Relaxed structures: Fm-3m K2O(111) on F-43m BeTe(110)

5 cells of K2O(111) on 4 of BeTe(110), with [1-21] along [1-10]; the film is strained by +2.9% and +0.9% in the plane and −1.8% along its normal. The learned potential PET-MAD placed the film on the substrate, for up to three pairs of terminations. DFT then relaxed up to 6 Å on each side of the interface, with the rest of the substrate held and the rest of the film rigid, and the same atoms of each slab alone.

The interface (40 Be, 50 K, 25 O and 40 Te atoms), relaxed in r2SCAN+rVV10:
155
Lattice="-7.983 0 0 -3.9915 -11.2897 0 0 0 50.4" pbc="T T F"
Te -7.978 -9.989 6.505
Te -3.986 -9.989 6.505
Te -7.978 -4.344 6.505
Te -3.986 -4.344 6.505
Be -9.974 -8.877 7.146
Be -5.982 -8.877 7.146
Be -5.982 -3.232 7.146
Be -1.99 -3.232 7.146
Be -7.981 -11.277 8.586
Be -3.989 -11.277 8.586
Be -7.981 -5.632 8.586
Be -3.989 -5.632 8.586
Te -9.976 -7.053 8.669
Te -5.985 -7.053 8.669
Te -5.985 -1.408 8.669
Te -1.993 -1.408 8.669
Te -7.981 -9.89 10.633
Te -3.99 -9.89 10.633
Te -7.981 -4.246 10.633
Te -3.989 -4.246 10.633
Be -9.977 -8.478 10.66
Be -5.985 -8.478 10.66
Be -5.985 -2.833 10.66
Be -1.994 -2.833 10.66
Te -9.979 -7.056 12.63
Te -5.987 -7.056 12.63
Be -7.983 -5.645 12.63
Be -3.991 -5.645 12.63
Te -5.987 -1.411 12.63
Te -1.996 -1.411 12.63
Be -3.991 0 12.63
Be 0 0 12.63
Te -7.983 -9.879 14.626
Te -3.991 -9.879 14.626
Be -9.979 -8.467 14.626
Be -5.987 -8.467 14.626
Te -7.983 -4.234 14.626
Te -3.991 -4.234 14.626
Be -5.987 -2.822 14.626
Be -1.996 -2.822 14.626
Te -9.979 -7.056 16.621
Te -5.987 -7.056 16.621
Be -7.983 -5.645 16.621
Be -3.991 -5.645 16.621
Te -5.987 -1.411 16.621
Te -1.996 -1.411 16.621
Be -3.991 0 16.621
Be 0 0 16.621
Te -7.983 -9.879 18.617
Te -3.991 -9.879 18.617
Be -9.979 -8.467 18.617
Be -5.987 -8.467 18.617
Te -7.983 -4.234 18.617
Te -3.991 -4.234 18.617
Be -5.987 -2.822 18.617
Be -1.996 -2.822 18.617
Te -9.978 -7.064 20.616
Te -5.987 -7.066 20.624
Be -3.991 -5.653 20.592
Be -7.982 -5.649 20.595
Te -5.987 -1.421 20.623
Te -1.995 -1.417 20.616
Be -7.982 -0.004 20.598
Be -3.991 -0.006 20.592
Te -7.982 -9.863 22.584
Te -3.987 -9.868 22.599
Be -9.973 -8.441 22.649
Te -7.984 -4.221 22.591
Te -3.986 -4.221 22.586
Be -1.991 -2.795 22.646
Be -5.981 -8.447 22.661
Be -5.982 -2.805 22.657
Be -7.997 -6.043 24.093
Be -3.994 -6.048 24.084
Be -7.99 -0.392 24.123
Be -4.001 -0.416 24.053
Te -9.993 -7.16 24.744
Te -5.991 -7.137 24.747
Te -5.987 -1.51 24.749
Te -2.015 -1.507 24.738
K -4.295 -4.255 27.548
K -8.238 -11.078 27.64
K -4.223 -8.828 27.571
K -8.187 -2.105 27.702
K -8.202 -6.604 27.751
O -10.934 -11.087 28.639
O -6.954 -8.854 28.695
O -2.96 -6.57 28.658
O -6.928 -4.327 28.662
O -2.982 -2.058 28.687
K -5.605 -11.089 29.464
K -9.617 -8.844 29.486
K -5.562 -6.581 29.472
K -1.662 -4.318 29.467
K -5.585 -2.055 29.496
K -10.958 -11.093 31.309
K -6.956 -8.835 31.321
K -2.965 -6.575 31.319
K -6.962 -4.326 31.302
K -2.963 -2.055 31.325
O -5.624 -11.095 32.21
O -9.631 -8.836 32.209
O -5.626 -6.574 32.21
O -1.642 -4.323 32.205
O -5.636 -2.054 32.211
K -8.298 -11.092 33.078
K -4.307 -8.834 33.078
K -8.298 -6.576 33.078
K -4.307 -4.318 33.078
K -8.298 -2.06 33.078
K -5.639 -11.092 34.886
K -9.631 -8.834 34.886
K -5.639 -6.576 34.886
K -1.648 -4.318 34.886
K -5.639 -2.06 34.886
O -8.3 -11.093 35.779
O -4.308 -8.835 35.779
O -8.3 -6.577 35.779
O -4.308 -4.319 35.779
O -8.3 -2.061 35.779
K -10.959 -11.092 36.67
K -6.968 -8.834 36.67
K -2.976 -6.576 36.67
K -6.968 -4.318 36.67
K -2.976 -2.06 36.67
K -8.3 -11.092 38.477
K -4.309 -8.834 38.477
K -8.3 -6.576 38.477
K -4.309 -4.318 38.477
K -8.3 -2.06 38.477
O -10.968 -11.094 39.352
O -6.976 -8.836 39.352
O -2.985 -6.579 39.352
O -6.976 -4.321 39.352
O -2.985 -2.063 39.352
K -5.657 -11.093 40.232
K -9.649 -8.835 40.232
K -5.657 -6.577 40.232
K -1.666 -4.319 40.232
K -5.657 -2.061 40.232
K -10.999 -11.09 42.045
K -7.007 -8.832 42.045
K -3.016 -6.574 42.045
K -7.007 -4.316 42.045
K -3.016 -2.058 42.045
O -5.674 -11.093 42.923
O -9.666 -8.835 42.923
O -5.674 -6.577 42.923
O -1.683 -4.319 42.923
O -5.674 -2.061 42.923
K -8.362 -11.092 43.941
K -4.37 -8.834 43.941
K -8.362 -6.576 43.941
K -4.37 -4.318 43.941
K -8.362 -2.06 43.941

The strained slab of Fm-3m K2O(111) alone (50 K and 25 O atoms), relaxed in r2SCAN+rVV10:
75
Lattice="-7.983 0 0 -3.9915 -11.2897 0 0 0 30.24" pbc="T T F"
K -8.246 -11.093 7.004
K -4.254 -8.835 7.004
K -8.246 -6.577 7.004
K -4.254 -4.319 7.004
K -8.246 -2.061 7.004
O -10.934 -11.091 7.967
O -6.942 -8.833 7.967
O -2.95 -6.575 7.967
O -6.942 -4.317 7.967
O -2.95 -2.059 7.967
K -5.608 -11.092 8.838
K -9.599 -8.834 8.838
K -5.608 -6.576 8.838
K -1.616 -4.318 8.838
K -5.608 -2.06 8.838
K -10.952 -11.089 10.655
K -6.96 -8.832 10.655
K -2.969 -6.574 10.655
K -6.96 -4.316 10.655
K -2.969 -2.058 10.655
O -5.634 -11.088 11.536
O -9.625 -8.831 11.536
O -5.634 -6.573 11.536
O -1.642 -4.315 11.536
O -5.634 -2.057 11.536
K -8.301 -11.087 12.421
K -4.309 -8.829 12.421
K -8.301 -6.571 12.421
K -4.309 -4.313 12.421
K -8.301 -2.055 12.421
K -5.642 -11.087 14.228
K -9.633 -8.829 14.228
K -5.642 -6.571 14.228
K -1.65 -4.313 14.228
K -5.642 -2.055 14.228
O -8.302 -11.088 15.121
O -4.311 -8.83 15.121
O -8.302 -6.572 15.121
O -4.311 -4.314 15.121
O -8.302 -2.056 15.121
K -10.962 -11.087 16.012
K -6.97 -8.829 16.012
K -2.979 -6.571 16.012
K -6.97 -4.313 16.012
K -2.979 -2.055 16.012
K -8.303 -11.087 17.82
K -4.311 -8.829 17.82
K -8.303 -6.571 17.82
K -4.311 -4.313 17.82
K -8.303 -2.055 17.82
O -10.97 -11.09 18.694
O -6.979 -8.832 18.694
O -2.987 -6.574 18.694
O -6.978 -4.316 18.694
O -2.987 -2.058 18.694
K -5.66 -11.088 19.574
K -9.651 -8.83 19.574
K -5.66 -6.572 19.574
K -1.668 -4.314 19.574
K -5.66 -2.057 19.574
K -11.001 -11.086 21.388
K -7.01 -8.828 21.388
K -3.018 -6.57 21.388
K -7.01 -4.312 21.388
K -3.018 -2.054 21.388
O -5.677 -11.088 22.265
O -9.668 -8.831 22.265
O -5.677 -6.573 22.265
O -1.685 -4.315 22.265
O -5.677 -2.057 22.265
K -8.364 -11.087 23.283
K -4.373 -8.829 23.283
K -8.364 -6.572 23.283
K -4.373 -4.314 23.283
K -8.364 -2.056 23.283
